Relaxed surfaces of Ti5Ga2C3 (R-3m)

Miller indices refer to the conventional cell with roughly a = 3.1 Å, c = 47.7 Å. A slab's termination, or an adsorbate's site, needn't be the most stable one. Unless it was free, the lattice is the bulk crystal's, which may come from another functional.

A (0001) slab (3 C, 2 Ga and 5 Ti atoms), relaxed in RPBE with the first 5 atoms held:
10
Lattice="3.1047 0 0 -1.5524 2.6888 0 0 0 28.4991" pbc="T T F"
Ti 0 0 6.12
C 0 1.793 7.234
Ti 1.552 0.896 8.404
Ga 0 0 10.634
Ti 1.552 0.896 12.893
C 0 1.793 13.961
Ti 0 0 15.269
C 1.552 0.896 16.562
Ti 0 1.793 17.646
Ga 0 0 19.87

A (0001) slab with CO added as an adsorbate (13 C, 8 Ga, 1 O and 20 Ti atoms), relaxed in RPBE with the first 20 atoms held:
42
Lattice="6.2094 0 0 -3.1047 5.3775 0 0 0 28.4991" pbc="T T F"
Ga 0 0 6.131
Ga 3.105 0 6.131
Ga -1.552 2.689 6.131
Ga 1.552 2.689 6.131
Ti 0 1.793 8.355
Ti 3.105 1.793 8.355
Ti -1.552 4.481 8.355
Ti 1.552 4.481 8.355
C 1.552 0.896 9.439
C 4.657 0.896 9.439
C 0 3.585 9.439
C 3.105 3.585 9.439
Ti 0 0 10.733
Ti 3.105 0 10.733
Ti -1.552 2.689 10.733
Ti 1.552 2.689 10.733
C 0 1.793 12.036
C 3.105 1.793 12.036
C -1.552 4.481 12.036
C 1.552 4.481 12.036
Ti 1.552 0.896 13.106
Ti 4.657 0.896 13.101
Ti 0 3.585 13.102
Ti 3.105 3.585 13.101
Ga -1.551 2.689 15.371
Ga 1.551 2.697 15.358
Ga 0.007 5.371 15.358
Ga 3.093 5.37 15.353
Ti 1.55 0.894 17.555
Ti 4.67 0.867 17.604
Ti 0.008 3.588 17.61
Ti 3.087 3.609 17.604
C -0.014 1.8 18.735
C 3.103 1.791 18.678
C -1.552 4.463 18.734
C 1.557 4.483 18.822
Ti 3.058 0.022 19.889
Ti 0.125 0.071 19.929
Ti 1.548 2.636 19.889
Ti 4.595 2.652 19.858
C 1.532 0.884 21.156
O 2.658 1.534 21.466

A (0001) slab with CO added as an adsorbate (13 C, 8 Ga, 1 O and 20 Ti atoms), relaxed in RPBE with the first 20 atoms held:
42
Lattice="6.2094 0 0 -3.1047 5.3775 0 0 0 28.4991" pbc="T T F"
Ga 0 0 6.131
Ga 3.105 0 6.131
Ga -1.552 2.689 6.131
Ga 1.552 2.689 6.131
Ti 0 1.793 8.355
Ti 3.105 1.793 8.355
Ti -1.552 4.481 8.355
Ti 1.552 4.481 8.355
C 1.552 0.896 9.439
C 4.657 0.896 9.439
C 0 3.585 9.439
C 3.105 3.585 9.439
Ti 0 0 10.733
Ti 3.105 0 10.733
Ti -1.552 2.689 10.733
Ti 1.552 2.689 10.733
C 0 1.793 12.036
C 3.105 1.793 12.036
C -1.552 4.481 12.036
C 1.552 4.481 12.036
Ti 1.553 0.896 13.105
Ti 4.656 0.896 13.105
Ti 0 3.585 13.105
Ti 3.104 3.585 13.098
Ga -0.013 5.37 15.347
Ga 1.582 2.706 15.371
Ga 4.629 2.708 15.367
Ga 3.107 5.343 15.367
Ti 1.571 0.884 17.587
Ti 4.641 0.887 17.577
Ti -0.002 3.607 17.587
Ti 3.107 3.586 17.655
C -0.017 1.783 18.604
C 3.099 1.775 18.795
C -1.524 4.497 18.805
C 1.535 4.485 18.795
Ti 3.151 0.027 19.886
Ti -0.002 0.055 19.874
Ti 1.427 2.617 19.889
Ti -1.505 2.66 19.874
C 0.076 1.836 21.178
O 5.129 1.168 21.383

A (01-12) slab (12 C, 8 Ga and 20 Ti atoms), relaxed in r2SCAN:
40
Lattice="3.0743 0 0 0 15.9041 0 0 0 26.9088" pbc="T T F"
Ga 0 4.502 7.717
Ti 1.537 2.229 8.121
Ti 1.537 6.608 8.609
C 0 1.055 8.733
C 0 7.703 9.446
Ti 1.537 15.644 9.613
Ga 1.537 4.234 10.057
C 0 14.234 10.18
Ti 1.537 8.675 10.529
Ti 0 1.993 10.675
Ti 1.537 13.098 10.95
Ti 0 6.291 11.131
C 1.537 0.792 11.419
Ga 0 10.772 11.636
C 1.537 7.344 12.134
Ti 0 15.325 12.155
Ga 0 3.942 12.753
C 1.537 13.932 12.85
Ti 0 8.383 13.128
Ti 1.537 1.655 13.314
Ti 0 12.763 13.595
Ti 1.537 6.036 13.78
C 0 0.486 14.059
Ga 1.537 10.477 14.156
C 0 7.075 14.775
Ti 1.537 14.997 14.754
Ga 1.537 3.646 15.272
C 0 13.626 15.49
Ti 1.537 8.127 15.777
Ti 0 1.32 15.958
Ti 1.537 12.426 16.234
Ti 0 5.743 16.379
C 1.537 0.184 16.729
Ga 0 10.185 16.852
Ti 0 14.678 17.296
C 1.537 6.716 17.463
C 1.537 13.363 18.175
Ti 0 7.811 18.299
Ti 0 12.19 18.787
Ga 1.537 9.917 19.191

A (0001) slab (3 C, 2 Ga and 5 Ti atoms), relaxed in r2SCAN with the first 4 atoms held:
10
Lattice="3.0743 0 0 -1.5372 2.6624 0 0 0 28.3165" pbc="T T F"
Ti 0 0 11.92
C 1.537 0.887 13.215
Ti 0 1.775 14.283
Ga 0 0 16.491
Ga 0 0 7.397
Ti 1.537 0.887 9.553
C 0 1.775 10.637
Ti 0 1.775 18.672
C 1.537 0.887 19.84
Ti 0 0 20.951

A (0 1 -1 11) slab (30 C, 20 Ga and 50 Ti atoms), relaxed in r2SCAN:
100
Lattice="6.1486 0 0 1.5372 18.5766 0 0 0 26.0258" pbc="T T F"
C 4.611 1.332 7.47
Ti 1.538 13.066 8.326
Ti 4.61 13.064 8.327
Ti 3.075 18.202 8.331
Ti 6.147 18.162 8.331
C 3.073 11.738 8.373
C 6.149 11.74 8.368
Ga 2.931 4.831 8.489
Ga 6.291 4.83 8.488
C 3.08 8.647 8.53
C 6.142 8.647 8.53
Ti 3.125 2.034 8.562
Ti 6.097 2.033 8.561
Ti 1.537 10.173 8.609
Ti 4.611 10.171 8.609
Ti 4.611 7.291 8.744
Ga 3.079 15.36 8.698
Ti 1.537 7.304 8.758
Ga 6.145 15.31 8.774
C 3.069 0.182 9.575
C 6.154 0.18 9.574
Ga 4.612 3.516 10.476
Ti 3.073 11.745 10.522
Ti 6.149 11.749 10.521
Ti 1.543 16.848 10.53
Ti 4.606 16.849 10.53
Ga 1.536 3.474 10.551
C 1.536 10.35 10.695
C 4.612 10.352 10.694
C 1.537 7.244 10.831
C 4.611 7.224 10.817
Ti 3.074 8.801 10.777
Ti 6.148 8.801 10.777
Ti 1.537 0.709 10.938
Ga 1.55 14.076 10.905
Ga 4.598 14.075 10.907
Ti 4.611 0.686 10.961
Ti 3.067 5.864 11.021
Ti 6.156 5.864 11.021
C 3.074 17.382 11.883
C 6.149 17.371 11.885
Ti 1.537 10.343 12.782
Ti 4.611 10.341 12.773
Ti 3.073 15.461 12.801
Ti 6.15 15.458 12.798
Ga 3.085 2.078 12.861
Ga 6.138 2.076 12.869
Ti 1.537 7.384 13.017
Ti 4.611 7.384 13.009
C 3.075 8.954 12.951
C 6.147 8.953 12.951
C 3.073 5.813 13.075
C 6.15 5.814 13.075
Ti 4.612 4.424 13.244
Ga 3.064 12.689 13.164
Ga 6.159 12.691 13.157
Ti 1.536 17.886 13.228
Ti 4.613 17.883 13.224
Ti 1.537 4.426 13.252
C 1.537 15.973 14.141
C 4.612 15.962 14.143
Ti 3.082 8.903 15.005
Ti 6.141 8.903 15.005
Ga 1.55 0.692 15.118
Ga 4.598 0.691 15.12
Ti 1.538 14.081 15.064
Ti 4.611 14.058 15.088
Ti 3.074 5.966 15.249
Ti 6.149 5.966 15.249
C 1.537 7.543 15.209
C 4.611 7.523 15.195
C 1.537 4.415 15.332
C 4.612 4.417 15.33
Ti 3.076 3.022 15.504
Ti 6.148 3.018 15.505
Ga 4.612 11.293 15.475
Ti 3.08 16.495 15.496
Ti 6.143 16.496 15.495
Ga 1.537 11.252 15.55
C 3.08 14.586 16.451
C 6.144 14.587 16.451
Ti 1.537 7.476 17.282
Ti 4.611 7.464 17.268
Ga 1.54 18.034 17.252
Ga 4.607 17.984 17.327
Ti 1.537 4.596 17.417
Ti 4.612 4.594 17.417
C 3.069 6.12 17.496
C 6.155 6.121 17.496
Ga 3.218 9.936 17.536
Ga 6.006 9.937 17.538
Ti 3.023 12.733 17.463
Ti 6.2 12.734 17.465
Ti 1.539 1.703 17.699
Ti 4.61 1.701 17.7
C 3.075 3.029 17.653
C 6.148 3.027 17.658
Ti 4.61 15.142 17.695
Ti 1.538 15.182 17.695
C 1.538 13.435 18.555

A (01-18) slab (15 C, 10 Ga and 25 Ti atoms), relaxed in r2SCAN:
50
Lattice="3.0743 0 0 0 17.3262 0 0 0 26.9709" pbc="T T F"
Ti 0 0.013 7.514
Ti 1.537 12.489 8.093
Ga 0 14.743 8.187
C 0 11.181 8.307
C 1.537 0.886 8.463
Ti 1.537 9.669 8.754
C 0 8.151 8.877
Ga 0 4.4 9.343
Ti 1.537 6.844 9.276
Ti 0 1.618 9.773
Ti 1.537 16.481 9.797
Ti 0 11.487 10.438
Ga 1.537 13.827 10.55
C 1.537 10.129 10.797
C 0 17.245 11.045
Ti 0 8.609 11.084
C 1.537 7.07 11.34
Ga 1.537 3.336 11.488
Ti 0 5.741 11.717
Ti 0 15.483 12.223
Ti 1.537 0.625 12.282
Ti 1.537 10.41 12.862
Ga 0 12.786 12.921
C 0 9.055 13.215
Ti 1.537 7.507 13.485
C 1.537 16.17 13.485
C 0 5.96 13.755
Ga 0 2.228 14.05
Ti 1.537 4.604 14.109
Ti 1.537 14.39 14.689
Ti 0 16.858 14.748
Ti 0 9.273 15.254
Ga 1.537 11.679 15.483
C 1.537 7.945 15.631
Ti 0 6.406 15.887
C 0 15.096 15.926
C 1.537 4.886 16.173
Ga 1.537 1.188 16.42
Ti 0 3.527 16.533
Ti 0 13.397 17.198
Ti 1.537 15.86 17.174
Ga 0 10.614 17.628
Ti 1.537 8.171 17.695
C 0 6.863 18.094
Ti 1.537 5.345 18.217
C 1.537 14.128 18.508
C 0 3.834 18.663
Ga 0 0.272 18.784
Ti 1.537 2.525 18.878
Ti 0 15.001 19.457

A (0001) slab (3 C, 2 Ga and 5 Ti atoms), relaxed in r2SCAN with the first 3 atoms held:
10
Lattice="3.0743 0 0 -1.5372 2.6624 0 0 0 28.2968" pbc="T T F"
Ti 1.537 0.887 12.075
Ga 0 1.775 14.283
Ti 1.537 0.887 16.471
Ti 0 0 7.378
C 1.537 0.887 8.394
Ti 0 1.775 9.725
C 0 0 11.006
C 0 0 17.604
Ti 0 1.775 18.766
Ga 1.537 0.887 20.905

A (10-14) slab (12 C, 8 Ga and 20 Ti atoms), relaxed in r2SCAN:
40
Lattice="3.0743 0 0 0 16.1985 0 0 0 26.9922" pbc="T T F"
Ti 0 0.997 7.615
C 1.537 0.018 8.389
Ga 0 3.457 8.729
Ti 1.537 5.652 9.125
C 0 6.961 9.56
Ti 0 15.246 9.677
Ti 1.537 1.488 10.02
Ti 1.537 8.233 10.249
C 1.537 14.111 10.624
Ga 0 10.553 10.748
C 0 0.577 11.109
Ga 1.537 3.904 11.258
Ti 0 6.203 11.617
Ti 0 13.188 11.647
C 1.537 7.513 12.202
Ti 1.537 15.687 12.205
Ti 0 1.973 12.666
Ti 0 8.804 12.831
Ga 1.537 11.166 13.054
C 0 14.54 13.277
C 1.537 1.075 13.715
Ga 0 4.449 13.939
Ti 1.537 6.811 14.162
Ti 1.537 13.642 14.327
C 0 8.102 14.79
Ti 0 16.126 14.787
Ti 1.537 2.427 15.345
Ti 1.537 9.412 15.375
Ga 0 11.711 15.734
C 1.537 15.038 15.883
Ga 1.537 5.062 16.244
C 0 1.504 16.369
Ti 0 7.382 16.743
Ti 0 14.127 16.972
Ti 1.537 0.369 17.315
C 1.537 8.655 17.432
Ti 0 9.963 17.868
Ga 1.537 12.158 18.263
C 0 15.597 18.604
Ti 1.537 14.618 19.377

A (0 1 -1 11) slab (15 C, 10 Ga and 25 Ti atoms), relaxed in r2SCAN with the first 19 atoms held:
50
Lattice="3.0743 0 0 1.5372 18.5766 0 0 0 25.1618" pbc="T T F"
C 3.074 14.573 11.016
Ti 1.537 7.528 11.88
Ti 3.074 12.667 11.925
Ga 1.537 17.874 12.012
Ti 1.537 4.585 12.149
C 3.074 6.153 12.074
C 3.074 3.017 12.224
Ga 3.074 9.873 12.286
Ti 1.537 1.643 12.417
Ti 1.537 15.08 12.372
C 1.537 13.174 13.281
Ti 3.074 6.129 14.145
Ti 1.537 11.268 14.191
C 1.537 4.754 14.339
Ga 3.074 16.475 14.277
Ti 3.074 3.186 14.414
C 1.537 1.618 14.489
Ga 1.537 8.474 14.551
Ti 3.074 13.681 14.638
C 3.074 8.942 7.493
Ti 1.537 10.271 7.452
Ti 3.074 15.402 7.455
Ga 3.074 1.976 7.605
C 3.074 5.834 7.653
Ti 1.537 7.364 7.726
Ga 3.074 12.568 7.836
Ti 1.537 17.804 7.834
Ti 1.537 4.482 7.879
C 1.537 15.95 8.728
Ti 3.074 8.939 9.643
Ga 1.537 0.686 9.704
Ti 1.537 14.062 9.661
C 1.537 7.54 9.803
Ti 3.074 5.988 9.895
C 1.537 4.418 9.952
Ga 1.537 11.275 10.034
Ti 3.074 16.477 10.079
Ti 3.074 3.05 10.161
Ti 3.074 0.227 14.665
C 3.074 11.788 15.567
Ti 1.537 4.689 16.418
Ga 1.537 15.234 16.406
Ti 1.537 1.813 16.573
C 3.074 3.335 16.646
Ga 3.074 7.132 16.647
Ti 3.074 9.93 16.684
C 3.074 0.243 16.813
Ti 1.537 12.356 16.851
Ti 3.074 17.494 16.863
C 1.537 10.643 17.666

A (0 2 -2 13) slab (27 C, 18 Ga and 45 Ti atoms), relaxed in r2SCAN with the first 38 atoms held:
90
Lattice="3.0743 0 0 1.5372 33.6491 0 0 0 27.4892" pbc="T T F"
Ti 3.074 5.132 11.435
Ti 1.537 7.585 11.386
C 1.537 23.183 11.41
C 3.074 16.063 11.646
Ti 1.537 28.996 11.642
Ga 3.074 26.617 11.719
Ti 1.537 14.542 12.036
Ti 1.537 0.089 12.429
Ga 3.074 2.468 12.352
C 3.074 13.022 12.425
Ti 3.074 23.953 12.636
C 1.537 5.902 12.661
Ti 1.537 21.5 12.686
Ti 1.537 11.715 12.893
C 1.537 32.431 12.896
Ga 3.074 9.336 12.97
Ti 3.074 30.911 13.286
Ga 1.537 18.836 13.603
Ti 3.074 16.457 13.679
C 1.537 29.39 13.676
Ti 1.537 4.219 13.936
Ti 3.074 6.672 13.887
C 3.074 22.27 13.911
C 1.537 15.15 14.147
Ti 3.074 28.083 14.143
Ga 1.537 25.704 14.22
Ti 3.074 13.63 14.537
Ga 1.537 1.555 14.853
C 1.537 12.109 14.926
Ti 1.537 32.826 14.93
Ti 1.537 23.04 15.137
C 3.074 4.989 15.162
Ti 3.074 20.587 15.187
Ti 3.074 10.802 15.394
C 3.074 31.518 15.397
Ga 1.537 8.423 15.471
Ti 1.537 29.998 15.787
Ga 3.074 17.923 16.104
Ti 1.537 1.84 7.551
Ga 3.074 4.138 7.67
C 3.074 0.544 7.839
Ti 1.537 23.065 7.899
Ti 3.074 32.714 8.396
C 1.537 31.207 8.634
Ga 1.537 20.488 8.731
Ti 3.074 18.217 8.769
C 3.074 23.998 8.784
Ti 1.537 5.977 9.037
C 1.537 16.929 9.086
Ti 3.074 29.934 9.132
Ga 1.537 27.488 9.401
Ti 3.074 15.452 9.641
Ti 3.074 1.011 9.943
Ga 1.537 3.344 9.919
C 1.537 13.943 9.882
C 3.074 6.801 10.118
Ti 1.537 24.804 10.057
Ti 3.074 22.347 10.211
Ti 3.074 12.665 10.375
C 3.074 33.319 10.396
Ga 1.537 10.249 10.654
Ti 1.537 31.822 10.8
Ga 3.074 19.741 11.1
Ti 1.537 17.389 11.192
C 3.074 30.302 11.174
Ti 1.537 15.516 16.195
C 3.074 28.495 16.18
Ti 1.537 5.827 16.359
C 1.537 21.354 16.387
Ti 3.074 3.364 16.514
Ti 1.537 27.157 16.624
C 3.074 14.235 16.693
Ga 3.074 24.792 16.703
Ti 1.537 12.731 16.933
Ga 3.074 0.68 17.176
Ti 3.074 31.878 17.446
C 3.074 11.25 17.494
Ti 3.074 22.15 17.62
Ti 1.537 19.705 17.671
C 1.537 4.172 17.784
Ti 1.537 9.959 17.801
Ga 3.074 7.683 17.856
C 1.537 30.602 17.945
Ti 3.074 29.088 18.182
Ti 3.074 5.104 18.671
C 1.537 27.6 18.731
C 3.074 20.399 18.979
Ti 3.074 26.305 19.029
Ga 1.537 24.007 19.109
Ti 1.537 21.36 19.871

A (0 1 -1 14) slab (15 C, 10 Ga and 25 Ti atoms), relaxed in r2SCAN:
50
Lattice="3.0743 0 0 0 20.1038 0 0 0 24.5355" pbc="T T F"
Ti 0 10.612 7.524
Ga 0 13.364 7.484
C 0 17.245 7.927
Ti 1.537 15.877 8.011
C 0 0.256 8.097
Ti 1.537 1.585 8.202
C 0 8.796 8.21
Ti 1.537 18.763 8.163
Ti 0 6.84 8.844
Ga 0 3.84 8.851
Ti 1.537 9.153 9.517
Ga 1.537 11.937 9.463
Ti 0 14.215 10.131
C 1.537 15.599 10.065
Ti 0 0.025 10.231
C 1.537 7.144 10.177
Ti 0 17.164 10.177
C 1.537 18.717 10.249
Ti 1.537 5.136 10.844
Ga 1.537 2.319 10.866
Ti 0 7.47 11.615
Ga 0 10.272 11.6
Ti 1.537 12.565 12.219
C 0 13.963 12.177
C 0 5.474 12.268
Ti 1.537 15.526 12.268
Ti 1.537 18.487 12.316
C 0 17.088 12.359
Ga 0 0.676 12.935
Ti 0 3.478 12.92
Ti 1.537 5.812 13.691
Ga 1.537 8.628 13.669
Ti 0 10.923 14.305
C 1.537 12.335 14.286
C 1.537 3.804 14.358
Ti 0 13.888 14.359
Ti 0 16.837 14.404
C 1.537 15.453 14.471
Ti 1.537 1.795 15.019
Ga 1.537 19.115 15.073
Ti 0 4.108 15.691
Ga 0 7.108 15.685
C 0 2.152 16.325
Ti 1.537 9.363 16.334
C 0 10.692 16.439
Ti 1.537 12.288 16.372
Ti 1.537 15.175 16.524
C 0 13.807 16.608
Ti 0 0.336 17.012
Ga 0 17.687 17.052

A (0 1 -1 17) slab (18 C, 12 Ga and 30 Ti atoms), relaxed in r2SCAN with the first 22 atoms held:
60
Lattice="3.0743 0 0 1.5372 21.8497 0 0 0 25.9879" pbc="T T F"
C 3.074 4.491 10.935
Ga 1.537 21.479 11.202
Ti 3.074 2.438 11.429
Ti 1.537 11.562 11.55
C 3.074 12.947 11.646
Ti 1.537 14.496 11.897
C 3.074 16.045 12.149
Ti 1.537 17.431 12.245
Ti 1.537 4.705 12.366
Ga 1.537 7.513 12.593
C 1.537 2.652 12.86
Ga 3.074 19.641 13.128
Ti 1.537 0.599 13.355
Ti 3.074 9.723 13.476
C 1.537 11.109 13.571
Ti 3.074 12.658 13.823
C 1.537 14.207 14.075
Ti 3.074 15.592 14.171
Ti 3.074 2.867 14.292
Ga 3.074 5.675 14.519
C 3.074 0.814 14.786
Ga 1.537 17.802 15.053
Ti 3.074 6.043 7.655
Ti 1.537 15.328 7.726
Ga 3.074 2.928 7.796
C 3.074 16.645 7.758
Ti 1.537 18.161 8.155
C 3.074 19.726 8.238
Ti 1.537 8.313 8.477
Ti 1.537 21.037 8.46
Ga 1.537 11.06 8.799
C 1.537 6.328 9.002
Ga 1.537 1.303 9.326
Ti 1.537 4.295 9.522
Ti 3.074 13.385 9.634
C 1.537 14.775 9.695
Ti 3.074 16.334 9.999
C 1.537 17.875 10.214
Ti 3.074 6.559 10.43
Ti 3.074 19.272 10.356
Ga 3.074 9.351 10.623
Ti 1.537 20.618 15.281
Ti 1.537 7.877 15.37
C 3.074 9.278 15.506
Ti 1.537 10.819 15.721
C 3.074 12.375 16.021
Ti 1.537 13.766 16.082
Ti 1.537 1.06 16.173
Ga 1.537 4.041 16.357
C 3.074 20.861 16.734
Ga 3.074 16.055 16.871
Ti 3.074 6.125 17.274
C 1.537 7.436 17.493
Ti 3.074 18.813 17.462
Ti 3.074 8.999 17.568
Ga 3.074 2.445 17.891
C 1.537 10.515 17.963
Ti 3.074 11.833 17.991
Ti 1.537 21.161 18.094
C 1.537 19.333 18.563

A (0 1 -1 20) slab (18 C, 12 Ga and 30 Ti atoms), relaxed in r2SCAN:
60
Lattice="3.0743 0 0 0 23.7662 0 0 0 24.7207" pbc="T T F"
Ti 0 8.986 7.354
C 1.537 10.299 7.479
Ti 0 1.883 7.741
Ti 0 11.785 7.986
Ga 0 4.603 8.146
C 0 23.735 8.104
C 1.537 13.347 8.188
Ga 0 18.502 8.27
Ti 0 21.726 8.403
Ti 0 14.635 8.524
Ti 1.537 6.898 9.116
C 0 8.284 9.276
Ti 1.537 0.106 9.46
Ga 1.537 16.686 9.551
Ti 1.537 9.82 9.69
C 1.537 21.781 9.761
Ga 1.537 2.845 9.878
C 0 11.337 10.013
Ti 1.537 19.703 10.095
Ti 1.537 12.724 10.259
Ti 0 4.941 10.933
C 1.537 6.332 11.093
Ti 0 21.853 11.234
Ga 0 14.812 11.33
Ti 0 7.853 11.453
C 0 19.778 11.544
Ga 0 0.846 11.695
Ti 0 17.667 11.728
C 1.537 9.37 11.815
Ti 0 10.759 12.005
Ti 1.537 2.97 12.716
C 0 4.36 12.905
Ga 1.537 12.884 13.025
Ti 1.537 19.829 12.993
C 1.537 17.718 13.177
Ti 1.537 5.877 13.268
Ga 1.537 22.684 13.391
Ti 1.537 15.643 13.487
C 0 7.398 13.628
Ti 1.537 8.788 13.788
Ti 0 1.006 14.462
Ti 0 17.793 14.625
C 1.537 2.393 14.708
Ga 0 10.885 14.843
Ti 0 3.909 15.03
C 0 15.715 14.96
Ga 0 20.81 15.17
Ti 0 13.624 15.261
C 1.537 5.445 15.444
Ti 0 6.832 15.605
Ti 1.537 22.861 16.196
Ti 1.537 15.77 16.318
C 0 0.383 16.533
Ga 1.537 18.994 16.451
Ga 1.537 9.127 16.575
C 1.537 13.761 16.617
Ti 1.537 1.945 16.735
Ti 1.537 11.847 16.98
C 0 3.43 17.242
Ti 1.537 4.744 17.367

A (0 1 -1 26) slab (21 C, 14 Ga and 35 Ti atoms), relaxed in r2SCAN with the first 30 atoms held:
70
Lattice="3.0743 0 0 0 27.9681 0 0 0 27.6229" pbc="T T F"
Ti 1.537 19.313 11.745
Ti 0 3.219 11.804
C 1.537 17.203 11.804
Ti 1.537 15.092 11.864
C 1.537 4.682 12.371
Ti 1.537 26.191 12.363
Ga 1.537 22.014 12.547
Ga 0 10.195 12.566
C 0 27.527 12.742
Ti 0 6.018 12.75
Ti 0 17.117 13.249
Ti 1.537 1.022 13.309
C 0 15.006 13.309
Ti 0 12.896 13.368
C 0 2.486 13.875
Ti 0 23.994 13.867
Ga 1.537 7.998 14.07
Ga 0 19.818 14.052
C 1.537 25.33 14.247
Ti 1.537 3.822 14.255
C 1.537 12.81 14.813
Ti 1.537 14.92 14.754
Ti 0 26.794 14.813
Ti 1.537 10.699 14.873
C 1.537 0.289 15.38
Ti 1.537 21.798 15.372
Ga 0 5.801 15.575
Ga 1.537 17.621 15.556
Ti 0 1.625 15.759
C 0 23.133 15.751
Ti 0 21.661 7.467
Ti 1.537 19.553 8.848
Ti 1.537 23.664 8.76
C 1.537 21.619 8.853
Ti 1.537 2.718 9.388
Ga 1.537 26.288 9.57
C 0 4 9.696
C 0 19.379 10.278
Ti 0 21.525 10.278
Ti 1.537 5.406 10.401
Ti 0 17.29 10.386
C 0 6.93 10.814
Ti 0 0.41 10.862
Ga 0 24.221 11.032
C 1.537 1.762 11.201
Ti 1.537 8.169 11.326
Ga 1.537 12.066 11.344
Ti 0 12.758 16.22
C 0 10.634 16.343
Ti 1.537 24.589 16.322
Ti 0 8.484 16.624
Ti 0 19.603 16.85
C 0 26.049 16.88
Ga 1.537 3.58 17.021
Ga 0 15.628 17.025
Ti 1.537 27.401 17.223
C 1.537 20.947 17.273
Ti 1.537 10.644 17.737
C 1.537 8.755 17.806
Ti 0 22.415 17.801
Ga 1.537 13.745 18.195
Ti 1.537 17.489 18.348
C 1.537 23.884 18.428
Ga 0 1.302 18.569
C 0 18.729 18.832
Ti 0 25.247 18.776
Ti 1.537 20.241 19.229
C 0 21.647 19.93
Ga 1.537 27.301 19.957
Ti 1.537 22.925 20.235
